Relaxed structures: Ni3In7 with Cu on 1 of 6 Ni sites and Ga on 3 of 14 In sites

The cell and atoms relaxed within their starting symmetry. The learned potential PET-MAD chose the sites of any additives.

The crystal (CuGa3In11Ni5), relaxed in r2SCAN:
20
Lattice="7.8338 -0.0088 0.0024 -2.6196 7.3835 -0.0202 -2.6052 -3.7042 6.3992" pbc="T T T"
In 5.183 0.02 0.027
In 3.909 2.759 1.595
In 1.345 4.54 1.602
In 0.815 1.191 1.972
In 4.29 6.116 2.127
Cu 1.895 -1.265 2.205
Ni -1.825 1.348 2.195
In -1.258 3.683 3.227
In 3.987 0.035 3.253
Ni 3.466 -2.348 4.177
Ni -3.378 2.497 4.178
Ga -1.803 -2.52 4.442
In 1.788 2.521 4.351
In 1.333 -0.962 4.841
In -1.297 0.922 4.784
Ga -2.804 3.739 6.245
Ga 4.411 -1.429 6.336
Ni -0.838 -1.189 6.311
Ni 0.762 1.059 6.383
In -4.318 1.205 6.377
